Relaxed structures from a DFT study of an O vacancy holding one H in amorphous In-Ga oxide (In:Ga = 1:1)

They can include metastable forms and reference structures, such as a clean host or a free molecule. Learned potentials proposed many of the starting structures, and made any amorphous part.

A periodic cell (Ga36HIn36O107, charge +1), relaxed in r2SCAN:
180
Lattice="13.1988 0 0 0 13.1988 0 0 0 13.1988" pbc="T T T"
O 6.287 3.492 0.056
Ga 7.409 12.23 0.097
In 12.31 9.579 0.242
In 7.015 7.547 0.267
In 4.852 9.998 0.291
Ga 10.416 12.919 0.419
Ga 6.018 1.65 0.472
O 0.656 3.748 0.466
Ga 5.077 4.783 0.522
O 9.013 6.829 0.563
O 2.221 6.151 0.672
O 2.979 9.008 0.708
O 1.342 11.839 0.973
O 11.559 11.619 1.19
O 12.879 1.107 1.319
In 8.896 2.898 1.286
O 10.943 3.417 1.283
In 12.41 4.913 1.343
O 6.574 9.252 1.361
O 5.847 6.145 1.535
O 3.904 11.282 1.542
O 10.637 9.143 1.618
O 9.774 0.896 1.677
O 4.764 0.97 1.683
O 3.833 4.065 1.764
Ga 10.184 7.375 1.85
O 0.485 9.376 1.813
Ga 2.249 10.329 1.845
Ga 13.07 12.543 1.79
O 12.001 6.843 1.871
O 7.09 12.218 1.907
O 7.201 1.981 2.116
Ga 11.797 2.194 2.373
Ga 3.995 2.367 2.549
In 2.823 5.929 2.635
In 5.162 12.258 2.827
O 8.295 4.248 2.878
Ga 13.088 8.03 2.927
O 12.894 3.638 3.093
Ga 6.906 9.398 3.145
In 8.307 0.318 3.198
In 10.677 10.483 3.161
O 2.383 1.813 3.266
Ga 5.874 6.353 3.41
O 1.051 6.776 3.54
O 9.789 6.864 3.551
O 4.2 7.125 3.602
O 12.781 12.229 3.565
Ga 6.901 3.14 3.662
O 2.364 10.176 3.704
Ga 1.289 3.2 3.826
O 5.46 10.256 3.841
O 11.295 1.535 3.949
O 7.017 7.691 3.868
O 5.104 2.596 4.014
O 8.614 9.794 3.996
Ga 9.295 5.168 4.074
O 9.889 12.187 4.077
O 2.489 4.551 4.215
O 12.288 9.226 4.184
O 6.142 4.873 4.536
O 8.024 1.953 4.617
O 7.084 12.496 4.642
O 4.328 12.95 4.589
In 3.97 9.012 4.675
In 0.696 10.872 4.726
Ga 11.446 13.009 4.752
O 10.547 4.304 5.071
In 2.627 0.843 5.16
In 8.762 7.9 5.154
O 0.875 2.347 5.448
In 4.279 3.827 5.493
In 11.981 2.795 5.558
In 1.402 6.231 5.557
O 8.494 5.875 5.699
In 8.165 11.066 5.687
O 2.556 8.001 5.798
O 1.491 12.503 5.837
Ga 5.682 12.886 5.832
O 11.927 11.312 5.934
O 11.699 0.761 6.297
O 0.019 4.717 6.323
Ga 7.764 1.895 6.438
In 12.156 9.16 6.429
Ga 6.9 5.251 6.506
O 10.284 8.417 6.503
O 3.291 2.21 6.617
O 5.529 6.735 6.638
O 4.922 9.504 6.619
O 6.037 1.285 6.679
O 2.915 5.08 6.705
O 0.888 10.102 6.723
Ga 9.756 4.392 6.76
O 7.693 8.912 6.776
O 8.094 3.635 6.855
O 0.191 7.458 7.01
O 5.515 4.164 7.132
O 6.484 11.703 7.153
In 1.576 3.421 7.266
O 3.94 12.534 7.295
O 11.012 3.137 7.434
Ga 6.068 8.302 7.427
Ga 1.945 8.715 7.423
O 9.338 11.287 7.359
Ga 2.106 11.744 7.401
O 8.792 0.943 7.63
In 12.255 12.508 7.608
Ga 4.093 6.126 7.676
Ga 4.827 10.92 7.829
O 10.291 5.624 8.037
In 12.355 5.862 7.957
In 4.603 1.205 8.229
In 9.298 9.327 8.171
O 2.975 10.277 8.152
Ga 10.256 1.806 8.421
O 7.271 5.582 8.435
O 2.968 7.432 8.389
H 11.706 9.536 8.475
O 0.913 12.442 8.654
In 7.956 12.402 8.651
O 0.922 4.897 8.849
O 1.09 2.245 8.988
Ga 5.881 4.222 8.987
O 11.485 0.559 9.076
Ga 8.848 6.123 9.109
O 4.443 2.98 9.222
O 5.899 8.186 9.282
O 4.576 5.539 9.385
O 1.166 8.983 9.472
O 6.308 0.351 9.63
O 9.369 7.811 9.596
O 8.175 10.482 9.694
O 4.979 10.8 9.736
Ga 1.526 0.624 9.773
In 1.562 6.828 9.773
O 3.355 0.514 9.863
O 12.533 6.977 9.898
O 9.559 2.558 9.961
Ga 0.764 3.663 10.241
In 12.48 9.527 10.225
In 2.989 9.775 10.227
O 6.765 3.425 10.448
O 11.094 11.224 10.371
O 8.973 13.036 10.428
Ga 10.814 13.041 10.617
In 6.564 9.622 10.678
In 7.797 1.556 10.77
In 4.957 6.903 10.828
O 8.987 5.436 10.86
In 4.816 12.627 11.013
O 12.389 3.145 11.082
In 4.003 2.728 11.175
O 2.949 7.754 11.226
In 10.465 3.876 11.321
O 1.087 5.439 11.383
In 9.474 10.394 11.416
O 0.944 0.264 11.529
O 1.935 2.936 11.554
Ga 12.722 6.453 11.675
O 3.103 11.262 11.694
Ga 7.42 4.436 11.847
In 9.673 7.26 11.76
O 11.05 8.894 11.807
O 0.227 10.517 11.895
O 8.151 8.801 11.971
O 6.442 5.987 12.082
O 5.417 8.522 12.114
O 11.273 0.597 12.237
O 4.847 1.197 12.192
O 3.901 4.654 12.241
O 6.125 11.338 12.264
Ga 1.434 11.83 12.292
O 11.307 5.628 12.427
O 8.818 3.377 12.499
In 0.019 1.892 12.577
O 0.289 7.855 12.576
O 7.44 0.814 12.767
Ga 2.074 4.564 12.768
Ga 2.093 7.76 12.948
O 9.149 11.675 13.034

A periodic cell (Ga36HIn36O107, charge +1), relaxed in HSE06:
180
Lattice="13.1988 0 0 0 13.1988 0 0 0 13.1988" pbc="T T T"
O 6.256 3.487 0.045
Ga 7.396 12.241 0.087
In 12.316 9.576 0.24
In 7.018 7.53 0.259
In 4.873 9.978 0.311
O 0.633 3.75 0.432
Ga 10.408 12.903 0.416
Ga 6.006 1.651 0.471
Ga 5.051 4.763 0.546
O 9.022 6.857 0.556
O 2.239 6.148 0.678
O 2.986 9.014 0.687
O 1.338 11.828 0.953
O 11.564 11.618 1.183
O 12.896 1.104 1.29
In 8.926 2.87 1.32
O 10.964 3.401 1.305
In 12.393 4.92 1.294
O 6.576 9.219 1.367
O 5.86 6.126 1.529
O 3.907 11.268 1.533
O 10.655 9.135 1.628
O 9.714 0.857 1.656
O 4.755 0.989 1.694
O 3.837 4.076 1.813
O 0.487 9.363 1.801
Ga 2.247 10.322 1.829
Ga 13.072 12.54 1.773
O 12.002 6.826 1.894
Ga 10.193 7.37 1.851
O 7.052 12.23 1.895
O 7.198 1.989 2.112
Ga 11.903 2.234 2.374
Ga 4.002 2.376 2.581
In 2.812 5.94 2.648
In 5.137 12.257 2.816
O 8.327 4.215 2.912
Ga 13.088 8.032 2.928
O 12.959 3.674 3.061
Ga 6.897 9.378 3.15
In 8.293 0.285 3.191
In 10.659 10.459 3.167
O 2.398 1.836 3.321
Ga 5.875 6.347 3.406
O 9.777 6.857 3.546
O 1.066 6.803 3.559
O 4.207 7.136 3.578
O 12.834 12.258 3.555
Ga 6.915 3.124 3.668
O 2.357 10.169 3.69
O 5.448 10.242 3.829
O 11.343 1.553 3.915
Ga 1.308 3.229 3.872
O 7.017 7.681 3.876
O 5.115 2.613 4.037
O 8.598 9.789 4.009
O 9.931 12.189 4.006
Ga 9.309 5.163 4.092
O 2.504 4.58 4.242
O 12.286 9.24 4.173
O 6.149 4.88 4.542
O 8.009 1.907 4.615
O 4.346 12.958 4.587
In 3.958 9.01 4.664
In 0.706 10.887 4.715
O 7.103 12.463 4.655
Ga 11.463 13.015 4.696
O 10.568 4.305 5.085
In 2.649 0.846 5.182
In 8.769 7.892 5.152
O 0.857 2.379 5.476
In 4.293 3.834 5.515
In 11.965 2.775 5.571
In 1.411 6.243 5.566
O 8.506 5.881 5.705
In 8.083 10.995 5.722
O 2.574 7.993 5.806
O 1.515 12.505 5.821
Ga 5.699 12.89 5.824
O 11.946 11.319 5.931
O 11.688 0.751 6.251
O 0.034 4.757 6.339
Ga 7.765 1.887 6.437
In 12.155 9.185 6.417
Ga 6.91 5.249 6.509
O 10.28 8.456 6.491
O 3.286 2.223 6.622
O 4.917 9.512 6.618
O 6.039 1.275 6.69
O 2.924 5.075 6.722
O 5.532 6.728 6.667
O 0.904 10.106 6.698
O 8.106 3.632 6.812
Ga 9.769 4.386 6.766
O 7.683 8.91 6.765
O 0.187 7.49 7.003
O 5.53 4.162 7.145
O 6.46 11.703 7.16
In 1.569 3.445 7.27
O 3.923 12.538 7.306
O 10.989 3.103 7.434
Ga 6.055 8.308 7.424
Ga 1.94 8.713 7.418
O 9.288 11.269 7.351
Ga 2.101 11.741 7.392
In 12.268 12.541 7.573
O 8.766 0.952 7.659
Ga 4.093 6.121 7.695
Ga 4.806 10.925 7.832
O 10.321 5.617 8.031
In 12.372 5.897 7.955
In 4.605 1.207 8.233
In 9.288 9.328 8.169
O 2.961 10.275 8.155
O 7.306 5.563 8.431
O 2.949 7.42 8.39
Ga 10.231 1.801 8.455
H 11.709 9.551 8.477
O 0.909 12.473 8.62
In 7.948 12.392 8.651
O 0.91 4.911 8.86
O 1.08 2.261 8.975
Ga 5.905 4.225 9.002
O 11.453 0.526 9.059
Ga 8.878 6.118 9.106
O 4.498 2.963 9.256
O 5.906 8.203 9.28
O 4.602 5.544 9.396
O 1.159 8.987 9.488
O 6.293 0.332 9.632
O 9.373 7.815 9.575
O 8.167 10.48 9.704
O 4.961 10.797 9.738
Ga 1.522 0.639 9.757
In 1.561 6.841 9.786
O 3.348 0.538 9.86
O 12.54 6.986 9.902
O 9.562 2.539 10.008
Ga 0.74 3.67 10.235
In 12.469 9.528 10.229
In 2.975 9.777 10.224
O 6.824 3.43 10.443
O 11.067 11.204 10.395
O 8.958 13.039 10.409
Ga 10.794 13.02 10.612
In 7.772 1.537 10.748
In 6.555 9.638 10.679
In 4.985 6.927 10.81
O 9.033 5.449 10.854
In 4.794 12.624 11.012
O 12.37 3.154 11.083
In 3.966 2.699 11.179
O 2.966 7.758 11.22
In 10.45 3.881 11.346
O 1.09 5.455 11.381
In 9.463 10.374 11.425
O 0.929 0.269 11.506
O 1.91 2.935 11.531
O 3.065 11.282 11.649
Ga 12.724 6.468 11.675
In 9.665 7.265 11.754
O 11.052 8.875 11.814
Ga 7.403 4.42 11.881
O 0.198 10.524 11.891
O 8.146 8.793 11.957
O 6.455 5.994 12.06
O 5.429 8.526 12.112
O 11.263 0.571 12.229
O 4.823 1.183 12.195
O 3.881 4.598 12.273
O 6.105 11.337 12.271
Ga 1.41 11.834 12.273
O 11.337 5.623 12.449
In 0.006 1.888 12.551
O 8.832 3.45 12.568
O 0.305 7.856 12.58
O 7.413 0.818 12.744
Ga 2.057 4.565 12.761
Ga 2.108 7.75 12.944
O 9.128 11.673 13.019

A periodic cell (Ga36HIn36O107, charge -1), relaxed in r2SCAN:
180
Lattice="13.1988 0 0 0 13.1988 0 0 0 13.1988" pbc="T T T"
O 6.295 3.508 0.095
In 12.39 9.702 0.095
Ga 7.425 12.251 0.117
In 4.82 10.056 0.225
In 6.973 7.583 0.294
Ga 10.477 12.936 0.394
Ga 6.013 1.66 0.498
O 0.648 3.813 0.456
Ga 5.07 4.801 0.5
O 2.276 6.187 0.626
O 8.983 6.911 0.626
O 2.987 9.03 0.678
O 11.794 11.708 0.831
O 1.441 11.86 0.999
O 12.903 1.151 1.33
In 8.888 2.846 1.271
O 10.917 3.411 1.287
In 12.358 4.932 1.333
O 6.483 9.274 1.38
O 5.804 6.151 1.546
O 3.918 11.291 1.55
O 9.812 0.875 1.701
O 4.736 0.973 1.683
O 3.812 4.047 1.73
O 0.519 9.356 1.707
Ga 13.133 12.565 1.758
O 11.954 6.858 1.857
Ga 10.172 7.526 1.886
Ga 2.27 10.318 1.863
O 7.043 12.226 1.91
O 10.691 9.273 1.992
O 7.195 1.944 2.122
Ga 11.774 2.185 2.378
Ga 3.956 2.36 2.547
In 2.794 5.85 2.601
Ga 13.145 7.994 2.821
O 8.28 4.208 2.856
In 5.131 12.283 2.855
O 12.865 3.631 3.079
In 8.307 0.28 3.183
O 2.349 1.783 3.243
Ga 6.757 9.448 3.165
Ga 5.798 6.317 3.414
O 1.037 6.656 3.465
O 9.67 6.86 3.524
O 12.978 12.371 3.546
O 4.118 7.052 3.636
Ga 6.893 3.113 3.653
O 2.348 10.14 3.715
Ga 1.234 3.149 3.825
O 6.843 7.716 3.889
In 10.629 10.093 3.89
O 5.311 10.28 3.866
O 11.283 1.507 3.958
O 5.091 2.579 3.994
Ga 9.297 5.145 4.027
O 8.332 9.846 4.092
O 9.788 12.175 4.143
O 2.47 4.47 4.209
O 12.6 8.997 4.267
O 6.118 4.844 4.529
O 8.027 1.944 4.611
O 6.982 12.541 4.618
O 4.262 12.955 4.612
In 3.933 8.958 4.7
Ga 11.475 12.945 4.659
In 0.665 10.811 4.754
O 10.535 4.26 5.042
In 2.521 0.78 5.136
In 8.553 7.863 5.125
O 0.838 2.227 5.423
In 4.261 3.78 5.492
In 1.368 6.164 5.515
O 11.803 11.162 5.515
In 11.94 2.668 5.611
In 8.274 11.267 5.649
O 8.454 5.822 5.662
O 10.213 8.942 5.703
O 2.51 7.962 5.811
O 1.516 12.402 5.946
Ga 5.619 12.866 5.861
O 11.615 0.572 6.309
O 0.021 4.553 6.297
Ga 7.755 1.873 6.425
In 12.144 8.885 6.42
Ga 6.873 5.198 6.5
O 3.267 2.144 6.601
O 5.067 9.42 6.629
O 6.036 1.265 6.681
Ga 9.725 4.406 6.712
O 2.904 5.034 6.678
O 5.485 6.666 6.665
O 0.724 9.991 6.749
O 8.097 3.603 6.87
O 0.118 7.227 6.982
O 7.831 8.569 7.022
O 5.531 4.07 7.117
O 6.579 11.673 7.142
In 1.586 3.338 7.271
O 4.046 12.508 7.345
Ga 1.922 8.728 7.423
O 9.425 11.33 7.401
O 11.001 3.164 7.451
Ga 6.109 8.17 7.522
Ga 2.177 11.789 7.511
O 8.789 0.923 7.616
In 11.617 12.121 7.582
Ga 4.006 6.119 7.683
Ga 4.908 10.842 7.814
O 10.234 5.704 7.936
In 12.338 5.618 7.972
O 3.029 10.221 8.053
In 4.627 1.238 8.238
H 11.205 8.946 8.152
In 9.376 9.302 8.23
Ga 10.228 1.824 8.438
O 7.256 5.551 8.43
O 2.877 7.4 8.387
In 7.944 12.414 8.704
O 0.994 4.823 8.811
O 1.115 2.184 9.023
Ga 5.855 4.244 8.981
O 11.409 0.569 9.078
Ga 8.826 6.103 9.126
O 1.309 12.203 9.083
O 4.406 3.026 9.197
O 4.565 5.563 9.372
O 5.855 8.147 9.351
O 1.096 9.054 9.358
O 6.317 0.395 9.623
O 9.264 7.774 9.689
O 8.257 10.487 9.724
In 12.894 10.698 9.716
O 5.013 10.797 9.71
O 12.454 6.714 9.84
In 1.413 6.907 9.75
Ga 1.62 0.639 9.89
O 9.51 2.633 9.939
O 3.457 0.636 9.953
Ga 0.8 3.669 10.242
In 2.91 9.848 10.212
O 6.695 3.447 10.483
O 8.921 13.105 10.451
In 6.593 9.6 10.673
Ga 10.753 13.196 10.679
In 7.777 1.616 10.811
O 11.15 11.4 10.82
O 8.966 5.408 10.885
In 4.87 6.897 10.872
In 4.888 12.644 11.01
O 12.405 3.169 11.052
In 4.025 2.729 11.162
O 2.882 7.821 11.179
In 10.471 3.859 11.353
O 1.079 5.464 11.358
In 9.515 10.353 11.541
O 1.009 0.326 11.643
O 1.961 2.969 11.566
Ga 12.668 6.468 11.657
O 0.509 10.552 11.726
O 3.25 11.291 11.73
In 9.635 7.253 11.81
Ga 7.411 4.461 11.858
O 8.087 8.82 12.008
O 6.418 5.999 12.112
O 5.384 8.527 12.117
O 10.918 8.866 12.096
O 4.891 1.225 12.205
O 3.917 4.694 12.206
O 6.177 11.358 12.241
O 11.162 0.863 12.262
Ga 1.584 11.894 12.351
O 8.793 3.354 12.49
O 11.295 5.596 12.46
In 13.19 1.952 12.604
O 0.267 7.849 12.553
Ga 2.07 4.613 12.733
O 7.451 0.841 12.8
Ga 2.062 7.805 12.925
O 9.156 11.724 13.08

A periodic cell (Ga36HIn36O107, charge -1), relaxed in HSE06:
180
Lattice="13.1988 0 0 0 13.1988 0 0 0 13.1988" pbc="T T T"
O 6.272 3.505 0.097
In 12.414 9.7 0.06
Ga 7.4 12.264 0.109
In 6.981 7.564 0.291
In 4.851 10.031 0.255
O 0.618 3.806 0.424
Ga 10.449 12.918 0.394
Ga 5.994 1.667 0.498
Ga 5.045 4.782 0.525
O 2.282 6.177 0.633
O 8.989 6.927 0.625
O 3.001 9.029 0.66
O 11.773 11.69 0.801
O 1.421 11.849 0.961
O 12.914 1.136 1.301
In 8.914 2.814 1.313
O 10.938 3.388 1.323
In 12.344 4.93 1.299
O 6.495 9.242 1.388
O 5.814 6.135 1.545
O 3.91 11.296 1.513
O 9.749 0.824 1.698
O 4.715 1.005 1.693
O 0.517 9.346 1.677
Ga 13.109 12.545 1.72
O 3.813 4.065 1.786
Ga 2.266 10.316 1.826
O 11.962 6.84 1.87
Ga 10.179 7.508 1.899
O 6.999 12.237 1.899
O 10.686 9.249 2.029
O 7.188 1.945 2.124
Ga 11.878 2.213 2.391
Ga 3.954 2.377 2.588
In 2.792 5.867 2.614
Ga 13.147 8.002 2.816
In 5.093 12.285 2.834
O 8.309 4.169 2.895
O 12.925 3.658 3.057
In 8.274 0.249 3.186
Ga 6.755 9.432 3.176
O 2.353 1.823 3.32
Ga 5.807 6.313 3.415
O 1.062 6.694 3.477
O 9.663 6.822 3.519
O 12.922 12.317 3.5
O 4.132 7.066 3.618
Ga 6.903 3.097 3.665
O 2.351 10.143 3.676
O 5.29 10.268 3.826
O 11.34 1.489 3.93
Ga 1.245 3.197 3.897
O 6.855 7.706 3.896
In 10.623 10.085 3.892
O 5.096 2.609 4.021
Ga 9.315 5.119 4.059
O 8.316 9.838 4.11
O 9.785 12.148 4.139
O 2.483 4.513 4.244
O 12.642 9.024 4.26
O 6.135 4.856 4.543
O 8.011 1.904 4.618
O 6.987 12.515 4.636
Ga 11.461 12.917 4.631
O 4.281 12.985 4.588
In 3.924 8.966 4.681
In 0.679 10.828 4.701
O 10.554 4.227 5.064
In 8.572 7.849 5.118
In 2.561 0.808 5.178
O 0.806 2.286 5.482
In 4.28 3.806 5.519
In 1.389 6.206 5.524
O 11.817 11.132 5.527
In 11.906 2.597 5.637
O 10.249 8.905 5.649
O 8.485 5.823 5.688
In 8.254 11.242 5.662
O 2.532 7.979 5.816
O 1.527 12.423 5.874
Ga 5.612 12.863 5.864
O 11.59 0.524 6.282
O 0.044 4.668 6.315
Ga 7.745 1.864 6.432
In 12.161 8.987 6.404
Ga 6.898 5.2 6.518
O 3.258 2.185 6.613
O 5.07 9.443 6.617
O 6.027 1.259 6.691
Ga 9.752 4.384 6.734
O 2.925 5.051 6.699
O 5.514 6.672 6.7
O 0.81 10.069 6.735
O 8.112 3.595 6.845
O 0.158 7.351 6.994
O 7.847 8.593 7.003
O 5.545 4.088 7.138
O 6.578 11.671 7.154
In 1.571 3.395 7.275
O 4.037 12.511 7.296
O 10.981 3.102 7.447
Ga 1.913 8.711 7.431
O 9.408 11.314 7.396
Ga 2.067 11.696 7.444
Ga 6.121 8.206 7.504
O 8.759 0.92 7.641
In 11.58 12.112 7.588
Ga 4.038 6.115 7.707
Ga 4.882 10.865 7.806
O 10.28 5.659 7.97
In 12.378 5.732 7.966
H 11.176 8.949 8.112
O 3.036 10.222 8.061
In 4.612 1.222 8.235
In 9.358 9.301 8.253
O 7.297 5.525 8.443
O 2.887 7.388 8.393
Ga 10.192 1.811 8.476
In 7.925 12.4 8.704
O 0.978 4.844 8.828
O 1.103 2.206 9
Ga 5.884 4.236 9.004
O 1.262 12.227 9.012
O 11.372 0.546 9.08
Ga 8.861 6.086 9.139
O 4.468 2.994 9.231
O 5.888 8.172 9.339
O 4.598 5.56 9.395
O 1.119 9.067 9.359
O 6.295 0.371 9.63
O 9.3 7.761 9.686
O 8.257 10.482 9.734
In 12.88 10.701 9.692
O 5.01 10.799 9.707
Ga 1.599 0.639 9.836
O 12.498 6.767 9.842
In 1.448 6.921 9.778
O 3.433 0.635 9.935
O 9.496 2.615 9.983
Ga 0.768 3.669 10.232
In 2.928 9.849 10.194
O 8.895 13.105 10.435
O 6.746 3.449 10.494
In 6.588 9.625 10.678
Ga 10.723 13.166 10.681
In 7.739 1.593 10.794
In 4.924 6.931 10.843
O 11.109 11.37 10.793
O 8.989 5.413 10.899
In 4.858 12.641 11.008
O 12.378 3.174 11.056
In 3.978 2.699 11.165
O 2.919 7.823 11.175
In 10.451 3.86 11.372
O 1.083 5.476 11.361
O 1.927 2.965 11.544
O 0.99 0.333 11.597
In 9.511 10.33 11.562
Ga 12.679 6.484 11.651
O 0.465 10.579 11.698
O 3.208 11.307 11.677
In 9.632 7.25 11.816
Ga 7.405 4.448 11.898
O 8.084 8.807 11.993
O 6.419 6 12.105
O 5.401 8.536 12.113
O 10.909 8.853 12.132
O 4.862 1.211 12.204
O 3.892 4.621 12.247
O 6.149 11.358 12.248
O 11.149 0.827 12.259
Ga 1.56 11.906 12.31
O 11.318 5.602 12.455
O 0.3 7.86 12.53
In 13.175 1.938 12.575
O 8.812 3.415 12.568
Ga 2.051 4.603 12.729
O 7.418 0.848 12.783
Ga 2.089 7.787 12.917
O 9.122 11.721 13.062

A periodic cell (Ga36HIn36O107, charge +1), relaxed in r2SCAN:
180
Lattice="13.1988 0 0 0 13.1988 0 0 0 13.1988" pbc="T T T"
O 6.324 3.516 0.108
In 12.367 9.68 0.093
Ga 7.435 12.25 0.138
In 6.997 7.565 0.298
In 4.845 10.045 0.269
Ga 10.478 12.965 0.403
Ga 6.025 1.668 0.517
O 0.675 3.804 0.459
Ga 5.091 4.805 0.515
O 2.287 6.188 0.644
O 8.997 6.874 0.647
O 2.997 9.033 0.681
O 11.766 11.701 0.893
O 1.455 11.88 1.019
O 10.92 3.458 1.25
O 12.891 1.166 1.338
In 8.883 2.908 1.266
In 12.395 4.926 1.317
O 6.554 9.277 1.386
O 5.806 6.168 1.567
O 3.952 11.241 1.634
O 4.781 0.948 1.716
O 9.843 0.953 1.681
O 0.522 9.379 1.698
Ga 13.136 12.59 1.742
O 3.865 4.043 1.769
O 11.972 6.848 1.808
O 10.651 9.258 1.778
Ga 10.19 7.487 1.894
Ga 2.27 10.321 1.857
O 7.087 12.217 1.944
O 7.217 1.981 2.138
Ga 11.727 2.205 2.349
Ga 3.993 2.344 2.565
In 2.856 5.85 2.611
Ga 13.197 7.945 2.733
O 8.309 4.256 2.887
In 5.183 12.265 2.891
O 12.868 3.631 3.066
In 8.319 0.314 3.191
O 2.376 1.764 3.24
Ga 6.871 9.383 3.162
Ga 5.84 6.332 3.439
O 1.085 6.67 3.458
In 10.634 10.329 3.515
O 12.923 12.353 3.538
O 9.812 6.909 3.609
Ga 6.918 3.141 3.674
O 4.159 7.08 3.675
O 2.32 10.161 3.722
Ga 1.244 3.131 3.79
O 6.988 7.672 3.874
O 9.886 12.242 3.889
O 11.264 1.581 3.962
O 5.122 2.561 4.021
O 5.475 10.244 3.952
Ga 9.333 5.179 4.064
O 12.451 8.964 4.08
O 8.546 9.776 4.125
O 2.469 4.463 4.203
O 8.039 1.945 4.62
O 6.13 4.848 4.553
O 4.26 12.919 4.639
Ga 11.435 13.017 4.574
In 3.925 8.999 4.69
In 0.608 10.827 4.692
O 7.031 12.522 4.684
In 2.502 0.757 5.133
O 10.551 4.292 5.084
In 8.664 7.854 5.204
O 0.844 2.194 5.39
In 4.257 3.76 5.49
In 1.399 6.147 5.509
O 11.672 10.923 5.461
In 11.974 2.701 5.591
O 8.471 5.836 5.704
O 2.409 8.072 5.778
In 7.928 10.985 5.771
Ga 5.625 12.946 5.861
O 1.504 12.331 5.951
In 12.083 8.672 6.097
O 11.635 0.449 6.259
O 0.024 4.505 6.316
Ga 7.768 1.861 6.428
Ga 6.871 5.223 6.504
O 3.259 2.136 6.601
O 5.509 6.73 6.64
O 10.183 8.371 6.592
O 6.022 1.326 6.698
Ga 9.717 4.341 6.746
O 2.901 5.048 6.662
O 4.885 9.485 6.661
O 0.605 9.86 6.694
O 7.626 8.94 6.822
O 8.049 3.603 6.87
O 0.077 7.179 6.895
O 5.451 4.197 7.157
O 6.455 11.724 7.206
In 1.589 3.328 7.269
H 0.144 10.431 7.349
O 10.971 3.043 7.395
O 9.31 11.272 7.366
O 3.997 12.602 7.397
Ga 6.008 8.27 7.481
Ga 2.023 8.744 7.464
In 11.393 12.009 7.489
O 8.769 0.889 7.623
Ga 2.207 11.996 7.59
Ga 4.084 6.046 7.673
Ga 4.809 10.906 7.857
In 12.35 5.622 7.973
O 10.264 5.522 8.057
O 2.914 10.337 8.075
In 9.206 9.283 8.245
In 4.634 1.274 8.285
Ga 10.23 1.757 8.438
O 7.269 5.574 8.431
O 2.958 7.387 8.357
In 7.901 12.439 8.735
O 1.025 4.836 8.807
O 11.354 0.412 9.008
O 1.085 2.195 9.019
Ga 5.886 4.26 9.017
Ga 8.852 6.082 9.134
O 1.144 12.264 9.063
O 4.42 3.05 9.232
O 5.929 8.191 9.322
O 1.121 9.035 9.316
O 4.592 5.577 9.405
O 9.362 7.772 9.623
O 6.294 0.405 9.66
In 1.488 6.866 9.726
O 4.94 10.794 9.741
O 12.523 6.768 9.798
O 8.224 10.511 9.751
In 12.845 10.625 9.787
Ga 1.57 0.666 9.921
O 9.56 2.578 9.949
O 3.412 0.621 9.959
Ga 0.801 3.684 10.239
In 2.877 9.868 10.269
O 6.737 3.449 10.482
O 8.908 13.091 10.477
In 6.568 9.642 10.708
Ga 10.743 13.189 10.678
O 11.15 11.392 10.812
In 7.803 1.625 10.852
O 8.953 5.434 10.9
In 4.912 6.94 10.856
O 12.407 3.177 11.047
In 4.861 12.666 11.052
In 4.013 2.739 11.191
O 2.9 7.832 11.174
In 10.478 3.876 11.33
O 1.094 5.476 11.36
O 1.95 2.967 11.556
Ga 12.69 6.509 11.617
In 9.513 10.347 11.556
O 0.984 0.332 11.669
O 0.528 10.543 11.735
In 9.674 7.242 11.827
O 3.237 11.314 11.77
Ga 7.417 4.471 11.867
O 8.109 8.785 11.984
O 10.963 8.867 11.99
O 6.404 5.997 12.128
O 5.399 8.539 12.132
O 11.186 0.844 12.248
O 4.876 1.238 12.237
O 3.92 4.671 12.239
O 6.171 11.359 12.268
O 11.302 5.635 12.396
Ga 1.575 11.914 12.37
O 8.801 3.342 12.464
In 13.192 1.974 12.609
O 0.284 7.858 12.568
Ga 2.079 4.619 12.735
O 7.447 0.834 12.823
Ga 2.082 7.796 12.925
O 9.17 11.729 13.092
